Relaxed structures from a DFT study of P substituting for Si at the (011) twin boundary in C54 TiSi2

They can include metastable forms and reference structures, such as a clean host or a free molecule. Learned potentials proposed many of the starting structures, and made any amorphous part.

A slab (1 P, 127 Si and 64 Ti atoms), relaxed in r2SCAN with the first 40 atoms held:
192
Lattice="9.5577 5.9227 0 -9.5577 5.9227 0 0 0 36.36" pbc="T T F"
Si 0.636 0.672 14.702
Si -5.349 3.63 14.705
Si -0.57 3.63 14.705
Si 4.209 3.63 14.705
Si -4.143 6.595 14.702
Si 0.636 6.595 14.702
Si 5.415 6.595 14.702
Si -0.57 9.553 14.705
Si -2.964 2.669 15.547
Si 1.815 2.669 15.547
Si -6.527 5.633 15.548
Si -1.748 5.633 15.548
Si 3.031 5.633 15.548
Si 7.81 5.633 15.548
Si -2.964 8.592 15.547
Si 1.815 8.592 15.547
Ti -0.604 1.732 16.701
Ti -4.108 4.691 16.7
Ti 0.671 4.692 16.7
Ti 5.45 4.691 16.7
Ti -5.383 7.656 16.701
Ti -0.604 7.655 16.701
Ti 4.175 7.655 16.701
Ti 0.671 10.614 16.7
Si -2.963 2.673 17.856
Si 1.816 2.673 17.856
Si -6.526 5.635 17.856
Si -1.747 5.635 17.856
Si 3.032 5.635 17.856
Si 7.811 5.635 17.856
Si -2.963 8.596 17.856
Si 1.816 8.596 17.856
Si 0.637 0.671 18.694
Si -5.348 3.632 18.695
Si -0.569 3.632 18.695
Si 4.21 3.632 18.695
Si -4.142 6.594 18.694
Si 0.637 6.594 18.694
Si 5.416 6.594 18.694
Si -0.569 9.555 18.695
Si -0.25 3.13 6.464
Si 4.298 3.16 6.478
Si -0.264 8.985 6.523
Si -5.532 3.847 6.593
Si 5.388 7.858 6.715
Si 4.203 5.438 6.822
Si -0.705 5.374 6.886
Si -0.699 11.25 6.947
Ti -1.842 1.458 7.744
Ti 1.842 4.324 7.696
Ti 6.553 4.291 7.744
Ti -3.019 4.332 7.785
Ti 3.025 7.406 7.78
Ti 1.73 10.199 7.813
Ti -6.296 7.138 7.863
Ti -1.821 7.314 7.851
Si 0.681 0.449 8.694
Si 0.656 6.349 8.71
P -4.056 6.394 8.745
Si 5.42 6.375 8.719
Si -0.537 3.391 8.784
Si 4.191 3.415 8.815
Si -0.607 9.317 8.832
Si -5.392 3.432 8.89
Si 1.839 2.432 9.639
Si -1.669 5.338 9.745
Si 3.028 5.379 9.709
Si 7.805 5.384 9.7
Si -2.964 2.45 9.767
Si -6.606 5.328 9.817
Si 1.774 8.349 9.752
Si -2.966 8.358 9.766
Ti -0.56 1.486 10.69
Ti -4.121 4.524 10.697
Ti 0.651 4.453 10.709
Ti 5.416 4.467 10.725
Ti -5.331 7.382 10.679
Ti -0.57 7.402 10.709
Ti 4.204 7.41 10.711
Ti 0.621 10.407 10.726
Si -1.752 3.523 11.694
Si 3.016 3.517 11.662
Si -7.749 6.516 11.688
Si -2.917 6.505 11.703
Si 1.823 6.493 11.67
Si 6.604 6.494 11.678
Si 3.014 9.439 11.696
Si -1.749 9.462 11.695
Si 0.614 2.525 12.714
Si -5.335 5.476 12.717
Si -0.551 5.474 12.723
Si 4.219 5.469 12.722
Si -4.16 8.432 12.721
Si 0.622 8.439 12.723
Si 5.402 8.441 12.716
Si -0.559 11.407 12.727
Ti -1.749 1.595 13.672
Ti -2.965 4.55 13.676
Ti 1.815 4.549 13.67
Ti 6.588 4.551 13.673
Ti -6.527 7.514 13.668
Ti -1.742 7.521 13.677
Ti 3.029 7.508 13.669
Ti 1.812 10.476 13.677
Ti -1.744 1.596 19.73
Ti -2.967 4.557 19.727
Ti 1.812 4.557 19.727
Ti 6.591 4.556 19.727
Ti -6.523 7.518 19.729
Ti -1.744 7.518 19.729
Ti 3.034 7.518 19.73
Ti 1.812 10.479 19.727
Si 0.624 2.529 20.683
Si -5.335 5.488 20.682
Si -0.555 5.488 20.682
Si 4.223 5.488 20.681
Si -4.155 8.452 20.684
Si 0.624 8.452 20.683
Si 5.402 8.452 20.683
Si -0.555 11.411 20.681
Si -1.756 3.541 21.724
Si 3.022 3.54 21.724
Si -7.737 6.497 21.721
Si -2.958 6.497 21.721
Si 1.821 6.497 21.721
Si 6.6 6.497 21.721
Si -1.756 9.463 21.724
Si 3.022 9.464 21.725
Ti -0.562 1.498 22.678
Ti -4.153 4.46 22.681
Ti 0.626 4.46 22.681
Ti 5.405 4.46 22.681
Ti -5.341 7.42 22.679
Ti -0.562 7.421 22.678
Ti 4.216 7.42 22.678
Ti 0.626 10.383 22.681
Si -2.954 2.422 23.635
Si 1.825 2.422 23.635
Si -6.539 5.382 23.639
Si -1.76 5.382 23.639
Si 3.019 5.382 23.639
Si 7.798 5.382 23.639
Si -2.954 8.345 23.635
Si 1.825 8.345 23.634
Si 0.633 0.457 24.667
Si -5.336 3.437 24.684
Si -0.557 3.437 24.684
Si 4.222 3.437 24.684
Si -4.146 6.379 24.668
Si 0.633 6.379 24.668
Si 5.412 6.379 24.667
Si -0.557 9.36 24.684
Ti -1.743 1.41 25.631
Ti -6.522 7.332 25.631
Ti -1.743 7.332 25.631
Ti 3.036 7.332 25.631
Ti -2.956 4.34 25.655
Ti 1.823 4.34 25.655
Ti 6.602 4.34 25.654
Ti 1.823 10.262 25.654
Si 0.664 2.294 26.633
Si -5.356 5.305 26.633
Si -0.577 5.305 26.633
Si 4.202 5.305 26.633
Si -4.115 8.217 26.633
Si 0.664 8.217 26.633
Si 5.443 8.217 26.633
Si -0.577 11.227 26.633
Si -7.724 6.259 27.54
Si -2.945 6.259 27.54
Si 1.834 6.259 27.54
Si 6.613 6.259 27.54
Si -1.722 3.275 27.624
Si 3.057 3.275 27.624
Si -1.722 9.198 27.624
Si 3.057 9.198 27.624
Ti -0.565 1.225 28.611
Ti -4.159 4.274 28.557
Ti 0.621 4.274 28.557
Ti 5.399 4.274 28.557
Ti -5.343 7.148 28.611
Ti -0.565 7.148 28.611
Ti 4.214 7.148 28.611
Ti 0.62 10.197 28.557
Si -3.042 2.277 29.452
Si 1.737 2.277 29.452
Si -3.042 8.201 29.452
Si 1.737 8.2 29.452
Si -7.384 5.938 29.86
Si -2.606 5.939 29.86
Si 2.173 5.939 29.86
Si 6.953 5.938 29.86

A slab (1 P, 127 Si and 64 Ti atoms), relaxed in r2SCAN with the first 40 atoms held:
192
Lattice="9.5577 5.9227 0 -9.5577 5.9227 0 0 0 36.36" pbc="T T F"
Si 0.636 0.672 14.702
Si -5.349 3.63 14.705
Si -0.57 3.63 14.705
Si 4.209 3.63 14.705
Si -4.143 6.595 14.702
Si 0.636 6.595 14.702
Si 5.415 6.595 14.702
Si -0.57 9.553 14.705
Si -2.964 2.669 15.547
Si 1.815 2.669 15.547
Si -6.527 5.633 15.548
Si -1.748 5.633 15.548
Si 3.031 5.633 15.548
Si 7.81 5.633 15.548
Si -2.964 8.592 15.547
Si 1.815 8.592 15.547
Ti -0.604 1.732 16.701
Ti -4.108 4.691 16.7
Ti 0.671 4.692 16.7
Ti 5.45 4.691 16.7
Ti -5.383 7.656 16.701
Ti -0.604 7.655 16.701
Ti 4.175 7.655 16.701
Ti 0.671 10.614 16.7
Si -2.963 2.673 17.856
Si 1.816 2.673 17.856
Si -6.526 5.635 17.856
Si -1.747 5.635 17.856
Si 3.032 5.635 17.856
Si 7.811 5.635 17.856
Si -2.963 8.596 17.856
Si 1.816 8.596 17.856
Si 0.637 0.671 18.694
Si -5.348 3.632 18.695
Si -0.569 3.632 18.695
Si 4.21 3.632 18.695
Si -4.142 6.594 18.694
Si 0.637 6.594 18.694
Si 5.416 6.594 18.694
Si -0.569 9.555 18.695
Si -0.212 3.075 6.498
Si 4.566 3.076 6.498
Si -0.212 8.998 6.498
Si 4.566 8.998 6.498
Si -5.43 5.339 6.904
Si -0.651 5.339 6.904
Si 4.128 5.339 6.904
Si -0.651 11.261 6.905
Ti -2.951 4.285 7.745
Ti 1.828 4.285 7.745
Ti 6.607 4.285 7.745
Ti 1.828 10.208 7.745
Ti -1.768 1.412 7.8
Ti -6.547 7.335 7.8
Ti -1.768 7.335 7.8
Ti 3.011 7.335 7.8
Si -8.89 6.334 8.733
Si -4.111 6.334 8.733
Si 0.668 6.334 8.733
Si 5.447 6.334 8.733
Si -5.333 3.396 8.817
Si -0.554 3.396 8.817
Si 4.225 3.396 8.817
Si -0.554 9.318 8.817
Si -2.967 2.44 9.726
Si 1.812 2.44 9.726
Si -6.502 5.354 9.725
Si -1.723 5.353 9.725
Si 3.055 5.353 9.725
Si 7.834 5.354 9.725
Si -2.967 8.363 9.726
Si 1.812 8.363 9.726
Ti -0.565 1.477 10.703
Ti -4.132 4.47 10.727
Ti 0.647 4.47 10.727
Ti 5.426 4.47 10.727
Ti -5.343 7.399 10.703
Ti -0.565 7.399 10.703
Ti 4.214 7.399 10.703
Ti 0.647 10.393 10.727
Si -1.753 3.527 11.685
Si 3.026 3.527 11.685
Si -7.727 6.507 11.668
Si -2.948 6.507 11.668
Si 1.831 6.507 11.668
Si 6.61 6.507 11.668
Si -1.753 9.449 11.685
Si 3.026 9.45 11.685
Si 0.621 2.517 12.718
Si -5.333 5.48 12.723
Si -0.554 5.48 12.723
Si 4.224 5.48 12.723
Si -4.157 8.44 12.718
Si 0.621 8.44 12.718
Si 5.4 8.44 12.718
Si -0.555 11.403 12.723
Ti -1.749 1.593 13.67
Ti -2.965 4.553 13.672
Ti 1.814 4.553 13.672
Ti 6.593 4.553 13.672
Ti -6.528 7.516 13.67
Ti -1.749 7.516 13.67
Ti 3.03 7.516 13.67
Ti 1.814 10.476 13.672
Ti -1.744 1.596 19.729
Ti -2.966 4.558 19.728
Ti 1.812 4.556 19.728
Ti 6.591 4.556 19.727
Ti -6.523 7.518 19.73
Ti -1.745 7.518 19.73
Ti 3.034 7.517 19.73
Ti 1.812 10.479 19.728
Si 0.621 2.53 20.684
Si -5.334 5.488 20.681
Si -0.555 5.487 20.683
Si 4.223 5.487 20.681
Si 0.623 8.45 20.682
Si -4.156 8.453 20.685
Si 5.404 8.452 20.683
Si -0.555 11.413 20.68
Si -1.757 3.541 21.725
Si 3.021 3.54 21.728
Si -7.742 6.502 21.721
Si -2.958 6.498 21.724
Si 1.818 6.496 21.723
Si 6.6 6.497 21.722
Si -1.753 9.465 21.721
Si 3.023 9.46 21.724
Ti -0.56 1.498 22.682
Ti -4.154 4.463 22.686
Ti 0.626 4.455 22.685
Ti 5.402 4.462 22.683
Ti -5.342 7.42 22.68
Ti -0.562 7.42 22.68
Ti 4.215 7.413 22.672
Ti 0.625 10.382 22.677
Si -2.954 2.42 23.632
Si 1.83 2.413 23.646
Si -6.547 5.368 23.607
Si -1.757 5.376 23.639
Si 3.016 5.377 23.641
Si 7.798 5.384 23.637
Si 1.822 8.342 23.633
Si -2.945 8.361 23.627
Si 0.632 0.447 24.673
Si -5.343 3.411 24.654
Si -0.561 3.435 24.68
Si 4.218 3.435 24.695
Si -4.125 6.401 24.651
Si 0.637 6.377 24.667
Si 5.406 6.379 24.668
Si -0.555 9.367 24.68
Ti -1.745 1.409 25.632
Ti -1.739 7.339 25.62
Ti 3.033 7.333 25.632
Ti 1.822 4.339 25.662
Ti 6.605 4.347 25.655
Ti -2.988 4.358 25.661
Ti -6.506 7.293 25.658
Ti 1.852 10.278 25.671
Si 0.643 2.309 26.622
P -5.372 5.298 26.607
Si -0.57 5.313 26.631
Si 4.198 5.306 26.639
Si -4.096 8.237 26.63
Si 0.658 8.219 26.622
Si 5.438 8.199 26.614
Si -0.585 11.224 26.648
Si 1.833 6.264 27.548
Si 6.609 6.264 27.544
Si -1.729 3.296 27.606
Si 3.062 3.266 27.629
Si -7.8 6.292 27.572
Si -2.888 6.295 27.552
Si -1.727 9.202 27.633
Si 3.018 9.17 27.636
Ti -4.195 4.323 28.476
Ti -5.344 7.105 28.548
Ti -0.593 1.252 28.604
Ti 0.625 4.259 28.551
Ti 5.393 4.283 28.569
Ti -0.567 7.155 28.615
Ti 4.215 7.16 28.615
Ti 0.639 10.175 28.559
Si -3.073 2.331 29.419
Si 1.743 2.245 29.453
Si -3.063 8.202 29.463
Si 1.733 8.168 29.482
Si -7.326 5.901 29.859
Si -2.62 5.934 29.862
Si 2.199 5.902 29.857
Si 6.887 6.006 29.875

A slab (1 P, 127 Si and 64 Ti atoms), relaxed in r2SCAN with the first 40 atoms held:
192
Lattice="9.5577 5.9227 0 -9.5577 5.9227 0 0 0 36.36" pbc="T T F"
Si 0.636 0.672 14.702
Si -5.349 3.63 14.705
Si -0.57 3.63 14.705
Si 4.209 3.63 14.705
Si -4.143 6.595 14.702
Si 0.636 6.595 14.702
Si 5.415 6.595 14.702
Si -0.57 9.553 14.705
Si -2.964 2.669 15.547
Si 1.815 2.669 15.547
Si -6.527 5.633 15.548
Si -1.748 5.633 15.548
Si 3.031 5.633 15.548
Si 7.81 5.633 15.548
Si -2.964 8.592 15.547
Si 1.815 8.592 15.547
Ti -0.604 1.732 16.701
Ti -4.108 4.691 16.7
Ti 0.671 4.692 16.7
Ti 5.45 4.691 16.7
Ti -5.383 7.656 16.701
Ti -0.604 7.655 16.701
Ti 4.175 7.655 16.701
Ti 0.671 10.614 16.7
Si -2.963 2.673 17.856
Si 1.816 2.673 17.856
Si -6.526 5.635 17.856
Si -1.747 5.635 17.856
Si 3.032 5.635 17.856
Si 7.811 5.635 17.856
Si -2.963 8.596 17.856
Si 1.816 8.596 17.856
Si 0.637 0.671 18.694
Si -5.348 3.632 18.695
Si -0.569 3.632 18.695
Si 4.21 3.632 18.695
Si -4.142 6.594 18.694
Si 0.637 6.594 18.694
Si 5.416 6.594 18.694
Si -0.569 9.555 18.695
Si -0.213 3.077 6.499
Si 4.566 3.077 6.499
Si -0.214 9.001 6.498
Si 4.565 9.001 6.498
Si -5.43 5.34 6.906
Si -0.651 5.339 6.906
Si 4.128 5.34 6.906
Si -0.651 11.263 6.906
Ti -2.951 4.286 7.747
Ti 1.828 4.286 7.747
Ti 6.607 4.286 7.746
Ti 1.828 10.208 7.747
Ti -1.768 1.413 7.801
Ti -6.547 7.336 7.801
Ti -1.768 7.336 7.801
Ti 3.011 7.336 7.801
Si -8.89 6.335 8.734
Si -4.111 6.335 8.734
Si 0.668 6.335 8.734
Si 5.447 6.335 8.734
Si -5.333 3.397 8.818
Si -0.554 3.396 8.818
Si 4.225 3.397 8.818
Si -0.554 9.319 8.818
Si -2.967 2.441 9.727
Si 1.812 2.441 9.727
Si -6.502 5.354 9.725
Si -1.723 5.354 9.726
Si 3.056 5.354 9.726
Si 7.834 5.354 9.726
Si -2.967 8.363 9.727
Si 1.812 8.363 9.727
Ti -0.564 1.477 10.703
Ti -4.131 4.471 10.728
Ti 0.648 4.471 10.728
Ti 5.426 4.471 10.728
Ti -5.343 7.4 10.704
Ti -0.564 7.4 10.703
Ti 4.215 7.4 10.703
Ti 0.648 10.393 10.728
Si -1.753 3.527 11.686
Si 3.026 3.527 11.686
Si -7.726 6.507 11.668
Si -2.948 6.507 11.668
Si 1.831 6.507 11.668
Si 6.61 6.507 11.669
Si -1.753 9.45 11.686
Si 3.026 9.45 11.686
Si 0.622 2.517 12.719
Si -5.333 5.481 12.723
Si -0.554 5.48 12.723
Si 4.224 5.481 12.723
Si -4.158 8.44 12.719
Si 0.621 8.44 12.719
Si 5.4 8.44 12.719
Si -0.554 11.403 12.723
Ti -1.749 1.593 13.67
Ti -2.965 4.553 13.672
Ti 1.814 4.553 13.672
Ti 6.593 4.553 13.672
Ti -6.528 7.516 13.67
Ti -1.749 7.516 13.671
Ti 3.03 7.516 13.67
Ti 1.814 10.476 13.672
Ti -1.745 1.594 19.729
Ti -2.966 4.556 19.728
Ti 1.812 4.556 19.729
Ti 6.592 4.558 19.728
Ti -6.524 7.519 19.731
Ti -1.744 7.517 19.727
Ti 3.034 7.518 19.729
Ti 1.812 10.479 19.727
Si 0.621 2.526 20.684
Si -5.334 5.488 20.681
Si -0.557 5.487 20.679
Si 4.224 5.489 20.683
Si 5.403 8.45 20.682
Si -4.154 8.453 20.681
Si 0.622 8.454 20.682
Si -0.553 11.413 20.684
Si -1.753 3.537 21.726
Si 3.021 3.543 21.728
Si -7.736 6.501 21.725
Si -2.96 6.494 21.719
Si 1.821 6.501 21.718
Si 6.603 6.499 21.727
Si -1.749 9.469 21.721
Si 3.022 9.463 21.727
Ti -0.562 1.491 22.686
Ti -4.151 4.447 22.674
Ti 0.628 4.462 22.677
Ti 5.406 4.464 22.683
Ti -5.343 7.425 22.676
Ti -0.562 7.419 22.677
Ti 4.221 7.422 22.68
Ti 0.629 10.387 22.685
Si -2.952 2.413 23.637
Si 1.817 2.419 23.64
Si -6.537 5.38 23.633
Si -1.753 5.377 23.631
Si 3.009 5.404 23.638
Si -2.951 8.331 23.591
Si 1.829 8.343 23.636
Si 7.794 5.371 23.651
Si -4.156 6.358 24.632
Si 0.634 0.455 24.671
Si -5.337 3.43 24.685
Si -0.562 3.428 24.672
Si 4.187 3.468 24.65
Si 0.64 6.385 24.661
Si 5.404 6.379 24.693
Si -0.544 9.35 24.688
Ti -1.752 1.412 25.639
Ti -2.962 4.364 25.644
Ti -1.76 7.348 25.611
Ti 1.827 10.258 25.646
Ti 6.583 4.301 25.678
Ti 1.829 4.354 25.657
Ti 3.035 7.327 25.651
Ti -6.503 7.373 25.653
Si -5.39 5.272 26.582
Si -0.56 5.309 26.584
P -4.128 8.188 26.564
Si -0.574 11.233 26.626
Si 0.633 2.336 26.651
Si 4.214 5.316 26.701
Si 0.668 8.225 26.653
Si 5.427 8.246 26.659
Si 6.584 6.235 27.524
Si -7.764 6.279 27.518
Si -2.947 6.29 27.475
Si -1.759 3.325 27.638
Si 1.837 6.259 27.565
Si -1.601 9.239 27.617
Si 3.043 9.209 27.648
Si 3.015 3.377 27.699
Ti 5.581 4.065 28.476
Ti -5.398 7.207 28.47
Ti -0.628 1.252 28.606
Ti 0.54 4.301 28.62
Ti -4.154 4.376 28.577
Ti 0.623 10.213 28.556
Ti -0.572 7.124 28.653
Ti 4.223 7.182 28.657
Si 1.712 2.232 29.414
Si -2.988 2.379 29.52
Si 1.712 8.254 29.513
Si -1.807 4.768 29.668
Si -7.274 5.894 29.803
Si -3.112 6.757 29.754
Si 2.1 6.001 29.887
Si 6.733 6.006 29.855

A slab (128 Si and 64 Ti atoms), relaxed in r2SCAN with the first 40 atoms held:
192
Lattice="9.5577 5.9227 0 -9.5577 5.9227 0 0 0 36.36" pbc="T T F"
Si 0.636 0.672 14.702
Si -5.349 3.63 14.705
Si -0.57 3.63 14.705
Si 4.209 3.63 14.705
Si -4.143 6.595 14.702
Si 0.636 6.595 14.702
Si 5.415 6.595 14.702
Si -0.57 9.553 14.705
Si -2.964 2.669 15.547
Si 1.815 2.669 15.547
Si -6.527 5.633 15.548
Si -1.748 5.633 15.548
Si 3.031 5.633 15.548
Si 7.81 5.633 15.548
Si -2.964 8.592 15.547
Si 1.815 8.592 15.547
Ti -0.604 1.732 16.701
Ti -4.108 4.691 16.7
Ti 0.671 4.692 16.7
Ti 5.45 4.691 16.7
Ti -5.383 7.656 16.701
Ti -0.604 7.655 16.701
Ti 4.175 7.655 16.701
Ti 0.671 10.614 16.7
Si -2.963 2.673 17.856
Si 1.816 2.673 17.856
Si -6.526 5.635 17.856
Si -1.747 5.635 17.856
Si 3.032 5.635 17.856
Si 7.811 5.635 17.856
Si -2.963 8.596 17.856
Si 1.816 8.596 17.856
Si 0.637 0.671 18.694
Si -5.348 3.632 18.695
Si -0.569 3.632 18.695
Si 4.21 3.632 18.695
Si -4.142 6.594 18.694
Si 0.637 6.594 18.694
Si 5.416 6.594 18.694
Si -0.569 9.555 18.695
Si -0.214 3.078 6.499
Si 4.566 3.077 6.499
Si -0.215 9.001 6.499
Si 4.566 9 6.499
Si -5.43 5.339 6.907
Si -0.651 5.34 6.907
Si 4.128 5.339 6.907
Si -0.651 11.263 6.906
Ti -2.95 4.286 7.747
Ti 1.828 4.286 7.747
Ti 6.608 4.286 7.747
Ti 1.828 10.209 7.747
Ti -1.768 1.413 7.802
Ti -6.546 7.336 7.801
Ti -1.767 7.336 7.802
Ti 3.012 7.336 7.802
Si -8.89 6.335 8.735
Si -4.111 6.335 8.735
Si 0.669 6.335 8.735
Si 5.447 6.335 8.735
Si -5.333 3.397 8.818
Si -0.554 3.397 8.818
Si 4.225 3.397 8.818
Si -0.554 9.319 8.818
Si -2.967 2.441 9.728
Si 1.812 2.44 9.728
Si -6.502 5.354 9.726
Si -1.723 5.354 9.726
Si 3.056 5.354 9.726
Si 7.835 5.354 9.726
Si -2.967 8.363 9.727
Si 1.812 8.363 9.727
Ti -0.564 1.477 10.704
Ti -4.131 4.471 10.728
Ti 0.648 4.471 10.729
Ti 5.426 4.471 10.729
Ti -5.343 7.4 10.704
Ti -0.564 7.4 10.704
Ti 4.215 7.4 10.704
Ti 0.648 10.393 10.729
Si -1.752 3.527 11.686
Si 3.026 3.527 11.686
Si -7.726 6.507 11.669
Si -2.947 6.507 11.669
Si 1.831 6.507 11.669
Si 6.61 6.507 11.669
Si -1.752 9.45 11.686
Si 3.026 9.45 11.686
Si 0.622 2.517 12.719
Si -5.333 5.48 12.723
Si -0.554 5.48 12.723
Si 4.224 5.481 12.723
Si -4.158 8.44 12.719
Si 0.621 8.44 12.719
Si 5.4 8.44 12.719
Si -0.554 11.403 12.723
Ti -1.749 1.593 13.671
Ti -2.965 4.553 13.672
Ti 1.814 4.554 13.672
Ti 6.593 4.554 13.672
Ti -6.528 7.516 13.67
Ti -1.749 7.516 13.671
Ti 3.03 7.516 13.671
Ti 1.814 10.476 13.672
Ti -1.745 1.595 19.728
Ti -2.966 4.556 19.727
Ti 1.812 4.556 19.729
Ti 6.592 4.557 19.727
Ti -6.524 7.519 19.731
Ti -1.745 7.517 19.727
Ti 3.034 7.519 19.729
Ti 1.812 10.478 19.727
Si 0.623 2.527 20.683
Si -5.333 5.487 20.68
Si -0.558 5.489 20.681
Si 4.224 5.489 20.681
Si -4.153 8.453 20.683
Si 0.622 8.451 20.683
Si 5.402 8.451 20.681
Si -0.556 11.411 20.684
Si -1.756 3.538 21.723
Si 3.022 3.544 21.725
Si -7.736 6.499 21.724
Si -2.96 6.496 21.719
Si 1.825 6.499 21.722
Si 6.601 6.5 21.724
Si -1.755 9.463 21.723
Si 3.023 9.462 21.727
Ti -0.563 1.494 22.68
Ti -4.152 4.453 22.679
Ti 0.628 4.463 22.675
Ti 5.404 4.463 22.683
Ti -5.344 7.422 22.672
Ti -0.563 7.42 22.682
Ti 4.219 7.42 22.679
Ti 0.631 10.385 22.682
Si -2.955 2.418 23.635
Si 1.818 2.425 23.634
Si -6.536 5.381 23.638
Si -1.757 5.38 23.634
Si 3.018 5.389 23.643
Si 7.799 5.378 23.637
Si -2.96 8.349 23.633
Si 1.831 8.341 23.639
Si 0.634 0.458 24.671
Si -5.339 3.429 24.683
Si -0.558 3.427 24.67
Si 4.212 3.44 24.669
Si -4.159 6.378 24.658
Si 0.645 6.379 24.665
Si 5.4 6.385 24.686
Si -0.544 9.355 24.685
Ti -1.75 1.41 25.63
Ti -2.96 4.36 25.648
Ti -6.541 7.349 25.635
Ti -1.73 7.327 25.601
Ti 1.827 10.256 25.649
Ti 1.835 4.347 25.663
Ti 6.6 4.35 25.656
Ti 3.038 7.327 25.653
Si -5.386 5.299 26.606
Si -0.556 5.299 26.591
Si -4.153 8.221 26.571
Si -0.587 11.218 26.622
Si 0.64 2.325 26.651
Si 4.225 5.31 26.712
Si 0.662 8.222 26.655
Si 5.426 8.243 26.654
Si -7.772 6.258 27.527
Si -2.968 6.312 27.466
Si 6.602 6.252 27.535
Si -1.746 3.319 27.633
Si 1.844 6.257 27.563
Si -1.669 9.19 27.579
Si 3.046 9.21 27.648
Si 3.076 3.316 27.654
Ti 5.585 4.127 28.526
Ti -5.412 7.15 28.541
Ti -0.606 1.25 28.617
Ti 0.557 4.302 28.614
Ti -4.136 4.359 28.57
Ti 0.581 10.198 28.557
Ti -0.572 7.105 28.654
Ti 4.23 7.189 28.66
Si 1.726 2.252 29.406
Si -2.96 2.385 29.535
Si 1.705 8.25 29.502
Si -1.785 4.717 29.689
Si -7.365 5.907 29.832
Si -3.099 6.693 29.765
Si 2.123 6 29.886
Si 6.771 6.02 29.873
